Relaxed surfaces of ZnSc5Sn4Pt5Pd4 (I-4)

Miller indices refer to the conventional cell with roughly a = 10.0 Å, c = 6.4 Å. A slab's termination, or an adsorbate's site, needn't be the most stable one. Unless it was free, the lattice is the bulk crystal's, which may come from another functional.

A (120) slab (20 Pd, 25 Pt, 25 Sc, 20 Sn and 5 Zn atoms), relaxed in LDA:
95
Lattice="6.4487 0 0 0 22.3728 0 0 0 24.1087" pbc="T T F"
Sn 3.256 2.244 7.424
Sn 3.251 15.624 7.432
Sn 3.259 19.963 7.386
Sn 3.237 6.678 7.537
Sc 6.438 15.507 7.487
Sc 6.433 20.056 7.481
Zn 3.282 11.147 7.585
Sc 6.42 11.124 7.569
Pt 4.836 22.302 7.623
Sc 6.413 2.24 7.668
Sc 6.377 6.741 7.689
Pd 1.8 13.293 7.697
Pd 1.562 17.78 7.708
Pt 4.929 17.811 7.696
Pd 1.669 4.45 7.817
Pt 4.827 4.465 7.819
Pt 4.73 8.936 7.836
Pd 1.837 9 7.801
Pt 4.725 13.333 7.802
Sc 3.118 22.267 9.562
Pt 1.676 11.141 9.725
Zn 6.427 17.857 9.726
Pt 1.51 20.02 9.716
Pd 4.912 20.01 9.704
Sn 0.04 22.355 9.699
Pt 1.644 2.247 9.823
Pt 1.564 6.679 9.837
Pd 4.717 11.168 9.769
Sn 0.037 13.369 9.801
Pt 1.518 15.682 9.76
Pd 4.947 15.698 9.791
Sc 3.247 17.846 9.754
Pd 4.655 2.185 9.862
Sc 3.273 4.537 9.947
Sn 0.015 8.926 9.866
Sc 3.155 13.464 9.933
Sn 6.41 4.462 9.969
Sc 3.272 8.837 10.008
Pt 4.737 0.042 11.825
Pd 1.462 17.918 11.809
Pd 1.745 0.18 11.929
Pt 4.965 17.851 11.919
Sn 3.197 20.12 11.949
Sc 0.082 11.26 12.022
Sn 3.202 15.685 12.02
Sc 6.402 20.194 12.027
Zn 3.251 2.237 12.054
Sc 6.408 2.237 12.054
Sc 6.402 6.654 12.082
Sn 3.202 11.163 12.089
Pt 4.873 13.424 12.054
Sc 0.082 15.587 12.086
Pd 1.745 4.294 12.18
Sn 3.197 6.727 12.16
Pt 4.965 8.996 12.189
Pt 4.737 4.433 12.284
Pd 1.462 8.929 12.299
Sn 6.41 0.012 14.14
Sc 3.272 18.011 14.101
Pd 4.655 2.289 14.247
Sc 3.155 13.384 14.176
Sn 0.015 17.921 14.242
Sc 3.273 22.311 14.162
Pt 1.644 2.228 14.286
Pd 4.947 11.15 14.317
Pt 1.518 11.165 14.349
Sn 0.037 13.478 14.307
Pd 4.717 15.68 14.34
Pt 1.564 20.169 14.272
Sn 0.04 4.493 14.409
Pt 1.51 6.827 14.393
Pd 4.912 6.838 14.404
Sc 3.247 9.002 14.355
Zn 6.427 8.99 14.382
Pt 1.676 15.707 14.384
Sc 3.118 4.581 14.546
Pd 1.669 0.024 16.291
Pt 4.827 0.01 16.29
Pt 4.725 13.514 16.307
Pd 1.837 17.847 16.308
Pt 4.73 17.911 16.273
Sc 6.413 2.234 16.44
Pt 4.929 9.036 16.413
Pd 1.562 9.067 16.401
Pd 1.8 13.554 16.411
Sc 6.377 20.106 16.419
Pt 4.836 4.545 16.486
Zn 3.282 15.7 16.523
Sc 6.42 15.723 16.54
Sc 6.433 6.792 16.628
Sc 6.438 11.34 16.622
Sn 3.237 20.169 16.572
Sn 3.256 2.231 16.685
Sn 3.259 6.885 16.722
Sn 3.251 11.223 16.677

A (312) slab (20 Pd, 25 Pt, 25 Sc, 20 Sn and 5 Zn atoms), relaxed in LDA with the first 19 atoms held:
95
Lattice="7.775 0 0 2.4264 18.3835 0 0 0 24.2499" pbc="T T F"
Pd 6.496 10.035 11.967
Sc 6.492 1.646 12.107
Pt 6.596 4.427 12.143
Sc 4.015 5.419 12.115
Pt 9.024 11.812 12.058
Sc 3.753 16.534 12.145
Sn 6.388 18.275 12.136
Pt 1.363 0.916 12.197
Pd 3.75 2.674 12.221
Zn 1.337 3.573 12.159
Pd 1.389 6.148 12.166
Sn 6.503 7.232 12.157
Pt 3.888 8.168 12.159
Sn 3.866 10.947 12.17
Sc 6.438 12.764 12.159
Sn 8.995 14.603 12.174
Pt 6.342 15.519 12.24
Sc 1.291 9.074 12.271
Pd 3.915 13.817 12.283
Sn 1.377 3.521 7.486
Sn 3.819 10.865 7.548
Sn 9.065 14.556 7.516
Sc 6.608 1.695 7.605
Sn 6.464 7.25 7.563
Sc 1.261 9.098 7.58
Pd 3.899 2.431 7.748
Sc 3.966 5.357 7.748
Pd 1.275 6.278 7.725
Sc 6.483 12.792 7.659
Sc 3.883 16.423 7.66
Zn 6.401 18.207 7.658
Pt 1.439 0.755 7.798
Pt 6.561 4.51 7.784
Pt 3.899 8.113 7.762
Pd 6.445 10.017 7.789
Pt 9.002 11.802 7.835
Pd 8.899 17.306 7.816
Pt 6.557 15.609 7.902
Pt 5.273 0.783 9.769
Sc 2.668 12.759 9.825
Pd 5.181 17.375 9.821
Sc 2.667 1.738 9.925
Sn 5.221 3.546 9.897
Pt 2.616 4.496 9.941
Sc 7.745 5.497 9.909
Sn 2.598 7.236 9.912
Pt 7.814 8.264 9.879
Sc 5.158 8.989 9.886
Pd 2.434 10.003 9.883
Zn 7.753 10.905 9.87
Pt 5.241 11.762 9.854
Pd 7.835 13.528 9.881
Sn 5.158 14.534 9.891
Pt 2.602 15.521 9.88
Sn 2.511 18.288 9.942
Pd 7.935 2.775 9.951
Sc 7.768 16.412 10.072
Pd 7.876 2.704 14.276
Sc 2.494 12.692 14.342
Sc 7.76 16.466 14.346
Sn 5.208 3.59 14.429
Pt 2.653 4.548 14.364
Sc 7.795 5.442 14.368
Sn 2.539 7.32 14.429
Sc 5.076 9.247 14.378
Sn 7.707 10.949 14.402
Pt 2.594 15.492 14.427
Sn 2.478 18.255 14.361
Pt 5.262 0.848 14.47
Sc 2.679 1.784 14.549
Pd 5.241 6.515 14.509
Pt 7.672 8.22 14.54
Pt 5.14 12 14.466
Pd 7.562 13.73 14.493
Zn 5.102 14.664 14.46
Pd 5.137 17.307 14.463
Pt 1.25 0.806 16.531
Pt 6.515 4.652 16.486
Pt 3.927 8.253 16.52
Pt 9.042 11.889 16.524
Pd 3.752 13.688 16.455
Pt 6.426 15.576 16.457
Sc 6.517 1.858 16.638
Sc 3.874 5.487 16.607
Pd 1.111 6.366 16.567
Pd 6.352 9.908 16.577
Pd 8.931 17.395 16.576
Sn 1.297 3.601 16.737
Zn 6.412 7.287 16.706
Sc 1.304 9.163 16.657
Sc 6.397 12.814 16.736
Sc 3.818 16.431 16.699
Sn 3.835 10.975 16.802
Sn 8.978 14.65 16.809
Sn 6.328 18.292 16.819

A (110) slab (16 Pd, 20 Pt, 20 Sc, 16 Sn and 4 Zn atoms), relaxed in LDA:
76
Lattice="6.4487 0 0 0 14.1498 0 0 0 29.0498" pbc="T T F"
Pt 1.534 10.351 7.727
Sn 6.429 8.231 8.116
Sn 3.209 1.162 8.156
Sc 0.09 1.305 8.238
Sc 3.188 8.427 8.219
Pd 4.706 6.347 9.093
Pt 1.731 6.39 9.13
Pd 1.45 13.347 9.052
Pt 4.981 13.505 9.15
Sc 3.21 4.085 9.39
Sn 0.007 4.268 9.381
Sn 3.288 11.375 9.431
Sc 6.374 11.129 9.521
Pd 4.951 2.017 10.232
Pt 1.55 2.099 10.343
Pt 4.715 9.122 10.343
Pd 1.715 9.023 10.412
Sc 6.421 7.03 11.032
Sc 3.184 14.12 11.017
Zn 0.065 0.001 11.075
Zn 3.239 7.028 11.101
Pd 1.734 4.935 11.601
Pt 4.743 4.899 11.581
Pt 1.551 11.983 11.617
Pd 4.962 12.126 11.729
Sn 3.27 2.777 12.411
Sc 6.386 2.885 12.415
Sn 0.002 9.866 12.433
Sc 3.177 9.97 12.452
Pt 4.919 0.64 13.083
Pd 1.5 0.751 13.084
Pt 1.685 7.705 13.143
Pd 4.725 7.809 13.082
Sc 3.293 5.594 13.829
Sn 6.422 5.622 13.754
Sn 3.185 12.717 13.782
Sc 0.09 12.681 13.858
Pt 1.617 3.523 14.486
Pt 4.842 10.627 14.563
Sc 3.314 1.469 15.192
Sc 0.069 8.556 15.221
Sn 6.409 1.433 15.268
Sn 3.197 8.528 15.296
Pt 4.91 6.445 15.907
Pd 1.501 6.341 15.968
Pd 4.724 13.399 15.966
Pt 1.695 13.51 15.967
Sc 6.401 4.18 16.597
Sn 3.227 4.284 16.617
Sc 3.161 11.265 16.635
Sn 0.046 11.373 16.638
Pd 1.738 2.024 17.321
Pt 4.775 2.167 17.433
Pd 4.959 9.215 17.448
Pt 1.519 9.251 17.468
Zn 0.015 7.122 17.949
Zn 3.29 -0.001 17.975
Sc 6.409 0.029 18.033
Sc 3.196 7.12 18.017
Pd 4.94 5.127 18.638
Pt 1.491 5.028 18.706
Pt 4.775 12.051 18.706
Pd 1.727 12.133 18.818
Sc 3.15 3.021 19.529
Sn 0.064 2.775 19.619
Sn 3.232 9.882 19.668
Sc 6.434 10.065 19.66
Pt 1.757 0.645 19.9
Pt 4.955 7.759 19.92
Pd 4.675 0.803 19.998
Pd 1.482 7.803 19.957
Sc 6.413 5.722 20.83
Sc 3.315 12.845 20.812
Sn 3.205 5.919 20.934
Sn 6.434 12.987 20.894
Pt 4.758 3.799 21.323

A (101) slab (8 Pd, 10 Pt, 10 Sc, 8 Sn and 2 Zn atoms), relaxed in LDA with the first 15 atoms held:
38
Lattice="7.775 0 0 1.3372 7.6592 0 0 0 25.2356" pbc="T T F"
Sn 1.272 3.702 10.742
Pt 7.749 1.272 10.89
Sc 7.775 6.535 11.268
Pd 6.386 4.216 11.696
Sn 5.151 1.696 11.824
Pt 5.189 6.89 12.157
Sc 3.76 4.511 12.365
Sn 2.572 7.393 12.87
Pt 1.179 4.998 13.23
Sc 7.786 2.516 13.36
Pd 7.717 7.638 13.772
Zn 6.438 5.411 13.978
Pt 5.196 3.074 14.214
Sc 3.81 0.696 14.48
Pd 4.025 5.885 14.744
Sn 3.87 1.95 7.488
Sc 2.652 4.826 8.028
Pt 3.824 7.42 8.145
Pd 1.344 2.34 8.462
Zn 1.374 7.634 8.601
Pt 7.942 5.272 8.931
Sc 6.486 2.86 8.97
Pd 5.371 0.389 9.235
Sn 5.314 5.691 9.477
Pt 3.941 3.358 9.918
Sc 2.655 0.917 10.383
Pd 2.631 6.131 10.404
Sn 2.572 3.416 14.916
Pt 1.24 1.024 15.353
Sc 1.256 6.304 15.75
Pd 7.702 3.951 15.799
Pt 6.364 6.756 16.18
Sn 6.412 1.468 16.258
Sc 5.237 4.328 16.696
Pd 3.787 1.859 16.887
Pt 2.706 4.631 17.225
Sn 3.892 7.095 17.346
Sc 1.263 2.444 17.574

A (211) slab (12 Pd, 15 Pt, 15 Sc, 12 Sn and 3 Zn atoms), relaxed in LDA with the first 19 atoms held:
57
Lattice="7.775 0 0 3.7636 11.2929 0 0 0 25.5723" pbc="T T F"
Sc 5.09 8.123 11.126
Pt 7.68 7.147 11.423
Sn 2.557 6.237 11.541
Pd 5.252 5.488 11.806
Sc 7.775 4.432 11.895
Pt 2.586 3.48 11.986
Pd 7.833 1.72 12.252
Sn 5.203 2.654 12.269
Sc 2.628 0.839 12.742
Pt 8.988 11.222 12.814
Sn 3.829 10.304 12.998
Pd 6.489 9.244 13.225
Sc 9.116 8.52 13.32
Pt 3.922 7.553 13.546
Zn 6.438 6.719 13.733
Pd 8.851 5.851 13.973
Sc 3.817 4.821 14.067
Pt 6.464 4.123 14.301
Sn 1.287 3.108 14.446
Sc 7.88 3.401 7.655
Sn 5.151 1.629 7.751
Pt 2.547 2.466 7.94
Pd 7.781 0.82 8.217
Sc 6.384 11.164 8.166
Sn 3.792 9.377 8.483
Pt 9.007 10.256 8.528
Pd 6.378 8.477 8.815
Sc 9.061 7.568 9.058
Sn 6.519 5.746 9.246
Pt 3.886 6.765 9.262
Pd 9.188 4.8 9.421
Sc 3.98 3.98 9.584
Pt 6.503 2.921 9.866
Zn 1.314 2.169 10.087
Pd 3.84 1.231 10.298
Sc 6.502 0.236 10.448
Pt 5.153 10.851 10.573
Sn 7.701 9.817 10.807
Sc 6.405 1.424 14.766
Pt 1.214 0.47 15.093
Sn 7.626 10.838 15.183
Pd 10.283 10.048 15.412
Sc 5.121 8.996 15.485
Pt 7.775 8.06 15.704
Pd 5.197 6.264 15.989
Sn 2.576 7.127 16.114
Pt 2.588 4.414 16.358
Sc 7.749 5.385 16.454
Pd 7.663 2.553 16.772
Sn 5.147 3.608 16.776
Pt 5.211 0.889 17.047
Sc 2.606 1.816 17.027
Zn 7.718 0.058 17.386
Pd 6.26 10.41 17.452
Pt 3.883 8.86 17.664
Sc 8.942 9.488 17.692
Sn 6.313 7.736 18.112

A (130) slab (16 Pd, 20 Pt, 20 Sc, 16 Sn and 4 Zn atoms), relaxed in LDA with the first 26 atoms held:
76
Lattice="6.4487 0 0 3.2243 15.82 0 0 0 27.3183" pbc="T T F"
Sc 3.155 4.372 11.507
Sn 6.467 4.436 11.588
Pd 4.704 6.559 12.01
Pt 1.696 6.656 11.956
Sn 6.43 8.846 12.214
Sc 3.293 8.927 12.15
Pt 8.061 11.074 12.524
Sn 6.43 13.302 12.834
Sc 3.293 13.221 12.897
Pd 4.704 15.589 13.038
Pt 8.145 15.492 13.091
Sn 3.243 1.892 13.46
Sc 6.38 1.956 13.54
Pt 4.752 4.179 13.778
Pd 1.745 4.232 13.875
Zn 3.224 6.328 14.106
Sc 6.449 6.328 14.106
Pd 1.745 8.424 14.336
Pt 4.752 8.477 14.433
Sc 6.38 10.7 14.671
Sn 3.243 10.764 14.752
Pt 4.921 12.984 15.12
Pd 7.928 12.887 15.174
Sc 6.518 15.255 15.314
Sn 3.206 15.174 15.378
Pt 1.612 1.582 15.688
Pd 5.078 7.63 7.71
Pt 7.851 7.658 7.714
Sc 3.149 9.575 7.829
Zn 6.448 9.75 7.794
Pd 4.948 11.767 8.235
Sn 6.466 14.059 8.303
Pt 7.936 11.769 8.358
Sc 3.209 13.943 8.352
Pd 1.546 0.281 8.914
Pt 4.943 0.322 8.917
Sn 3.24 2.468 8.912
Sc 6.471 2.552 9.002
Pt 4.833 4.651 9.498
Sn 3.222 6.837 9.483
Sc 6.47 6.893 9.762
Pt 4.866 9.218 9.956
Pd 7.949 9.307 10.023
Sn 3.245 11.428 10.332
Sc 6.34 11.482 10.439
Pt 4.737 13.716 10.633
Pd 8.154 13.728 10.647
Sc 3.231 0.018 10.945
Zn 6.433 0.031 10.957
Pd 4.911 2.154 11.181
Pt 1.517 2.157 11.262
Sc 3.279 3.706 16.038
Sn 6.419 3.776 15.961
Pd 4.662 6.047 16.224
Pt 1.657 5.969 16.32
Sn 6.473 8.175 16.616
Sc 3.118 8.264 16.738
Pt 7.95 10.464 16.931
Pd 4.929 10.474 16.992
Sc 3.234 12.627 17.232
Zn 6.446 12.644 17.205
Pd 4.955 14.784 17.586
Pt 8.02 14.804 17.586
Sc 6.4 1.17 17.923
Sn 3.222 1.293 18.022
Pd 1.572 3.514 18.121
Pt 4.9 3.459 18.11
Sc 6.43 5.72 18.467
Sn 3.285 5.628 18.66
Pt 4.821 7.926 18.698
Sc 6.464 10.033 19.184
Pt 4.988 12.317 19.22
Pd 7.967 12.329 19.234
Sn 3.266 10.183 19.272
Sc 6.473 14.497 19.734
Sn 3.265 14.356 19.849

A (121) slab (12 Pd, 15 Pt, 15 Sc, 12 Sn and 3 Zn atoms), relaxed in LDA with the first 23 atoms held:
57
Lattice="7.775 0 0 -3.7636 11.2929 0 0 0 25.727" pbc="T T F"
Pd 1.286 6.766 10.924
Pd 5.362 0.048 11.126
Pd 1.279 2.052 11.138
Pd -2.577 9.146 11.238
Zn 0 0 12.026
Sn 3.909 2.27 12.046
Sn 0.05 4.494 12.022
Sn 3.946 6.773 12.009
Sn 0.117 9.049 12.026
Pt 6.526 2.171 12.914
Pt -1.213 6.79 12.945
Pt 2.77 9.129 12.941
Pt -1.247 11.289 12.88
Pt 2.648 4.57 13.045
Sc 5.295 4.492 13.776
Sc 1.384 6.915 13.849
Sc 1.337 2.287 13.864
Sc 1.334 11.277 13.873
Sc -2.416 9.049 13.958
Pd 7.723 0.047 14.601
Pd 0.261 4.622 14.803
Pd 3.953 6.626 14.814
Pd 3.86 2.427 14.914
Pd 2.552 4.516 7.844
Pd -1.204 6.742 7.808
Pd 2.574 8.882 7.794
Zn 1.313 6.712 8.31
Sn 1.32 2.22 8.379
Sn 5.193 4.489 8.374
Sn -2.582 8.994 8.352
Sn 1.433 11.231 8.365
Pt 3.816 6.697 9.232
Pt 3.926 2.215 9.313
Pt 0.053 4.563 9.263
Pt 0.047 8.894 9.257
Pt 7.767 0.006 9.383
Sc 6.514 2.344 10.113
Sc -1.132 11.205 10.064
Sc -1.373 6.709 10.246
Sc 2.657 9.026 10.232
Sc 2.67 4.466 10.311
Zn 2.671 4.567 15.616
Sn 2.619 0.061 15.725
Sn 6.534 2.341 15.743
Sn -1.197 6.815 15.743
Sn 2.748 9.056 15.753
Pt 5.245 0.056 16.59
Pt 1.383 2.385 16.646
Pt 5.166 4.579 16.589
Pt 1.43 6.778 16.606
Pt -2.441 9.126 16.658
Sc 0.181 9.052 17.249
Sc 0.073 0.123 17.353
Sc 3.953 2.31 17.536
Sc -0.013 4.588 17.477
Sc 4.01 6.858 17.502
Pd 2.598 4.627 18.037
